Relaxed crystal structures

RbNaMo3O10 (Pnma), relaxed in r2SCAN:
{"group": "Pnma", "cell": {"a": 7.567, "b": 7.573, "c": 15.635}, "sites": [["Rb", "4c", 0.1451, 0.25, 0.1502], ["Na", "4c", 0.0636, 0.25, 0.7728], ["Mo", "4c", 0.2452, 0.25, 0.5548], ["Mo", "8d", 0.1131, 0.5012, 0.3984], ["O", "4c", 0.116, 0.25, 0.4263], ["O", "4c", 0.2837, 0.25, 0.6648], ["O", "4c", 0.4473, 0.25, 0.5079], ["O", "4c", 0.4401, 0.25, 0.9131], ["O", "8d", -0.0015, 0.0331, 0.3045], ["O", "8d", 0.1609, 0.0145, 0.5344], ["O", "8d", 0.1728, 0.0294, 0.8667]]}

NaAlMo2O8 (C2/c), relaxed in r2SCAN:
{"group": "C2/c", "cell": {"a": 9.637, "b": 5.233, "c": 13.315, "beta": 89.53}, "sites": [["Na", "4e", 0, -0.0761, 0.25], ["Al", "4a", 0, 0, 0], ["Mo", "8f", 0.3263, -0.035, 0.1188], ["O", "8f", 0.1519, -0.0915, 0.0795], ["O", "8f", -0.0727, 0.1766, 0.1128], ["O", "8f", -0.0953, -0.3005, 0.0424], ["O", "8f", 0.3286, 0.0832, 0.2393]]}

Rb2Mo3O10 (Pnma), relaxed in r2SCAN:
{"group": "Pnma", "cell": {"a": 13.508, "b": 7.58, "c": 9.29}, "sites": [["Rb", "4c", 0.741, 0.25, 0.9105], ["Rb", "4c", 0.9124, 0.25, 0.5394], ["Mo", "4c", 0.1104, 0.25, 0.1516], ["Mo", "8d", 0.0878, 0.0042, 0.8548], ["O", "4c", 0.0712, 0.25, 0.907], ["O", "4c", 0.9333, 0.25, 0.1319], ["O", "4c", 0.0954, 0.25, 0.3352], ["O", "4c", 0.2349, 0.25, 0.1205], ["O", "8d", 0.0678, 0.0378, 0.674], ["O", "8d", 0.2144, 1.0021, 0.8699], ["O", "8d", 0.0725, 0.0148, 0.0976]]}

Rb2WMo2O10 (P212121), relaxed in r2SCAN:
{"group": "P2_12_12_1", "cell": {"a": 13.541, "b": 7.589, "c": 9.313}, "sites": [["Rb", "4a", 0.7382, 0.2438, 0.1624], ["Rb", "4a", 0.9125, 0.2424, 0.7897], ["Mo", "4a", 0.1107, 0.2461, 0.4007], ["Mo", "4a", 0.0883, -0.001, 0.1049], ["W", "4a", 0.0868, 0.4913, 0.1063], ["O", "4a", 0.0716, 0.2451, 0.1565], ["O", "4a", 0.9337, 0.2454, 0.381], ["O", "4a", 0.0957, 0.249, 0.5834], ["O", "4a", 0.2347, 0.2449, 0.3698], ["O", "4a", 0.0683, 0.0318, 0.9248], ["O", "4a", 0.0663, 0.459, 0.9236], ["O", "4a", 0.2143, -0.0033, 0.1205], ["O", "4a", 0.2149, 0.494, 0.118], ["O", "4a", 0.072, 0.0107, 0.3479], ["O", "4a", 0.0723, 0.4811, 0.3446]]}

RbLiMo3O10 (Pmma), relaxed in r2SCAN:
{"group": "Pmma", "cell": {"a": 7.553, "b": 8.79, "c": 6.491}, "sites": [["Rb", "2f", 0.25, 0.5, 0.4954], ["Li", "2e", 0.25, 0, 0.7322], ["Mo", "2e", 0.25, 0, 0.3088], ["Mo", "4g", 0, 0.2136, 0], ["O", "4k", 0.25, 0.1563, 0.0099], ["O", "4k", 0.25, 0.1511, 0.4757], ["O", "8l", 0.0095, 0.3308, 0.7917], ["O", "4i", 0.0136, 0, 0.2028]]}

RbYMo2O8 (Pbcn), relaxed in r2SCAN:
{"group": "Pbcn", "cell": {"a": 5.083, "b": 19.257, "c": 8.006}, "sites": [["Rb", "4c", 0.5, 0.274, 0.25], ["Y", "4c", 0, 0.0043, 0.25], ["Mo", "8d", 0.5229, 0.0967, 0.9894], ["O", "8d", 0.7318, 0.0932, 0.1656], ["O", "8d", 0.7401, 0.0883, 0.8156], ["O", "8d", 0.2499, 0.0344, 0.003], ["O", "8d", 0.4023, 0.1804, 0.9821]]}

BaMoO4 (P-6), relaxed in r2SCAN:
{"group": "P-6", "cell": {"a": 5.994, "c": 3.928}, "sites": [["Ba", "1f", "2/3", "1/3", 0.5], ["Mo", "1a", 0, 0, 0], ["O", "1b", 0, 0, 0.5], ["O", "3j", 0.3305, 0.2476, 0]]}

BaMoO4 (P3), relaxed in r2SCAN:
{"group": "P3", "cell": {"a": 5.93, "c": 4.163}, "sites": [["Ba", "1c", "2/3", "1/3", 0.5], ["Mo", "1a", 0, 0, 0.0711], ["O", "1a", 0, 0, 0.4953], ["O", "3d", 0.3334, 0.2282, -0.0092]]}
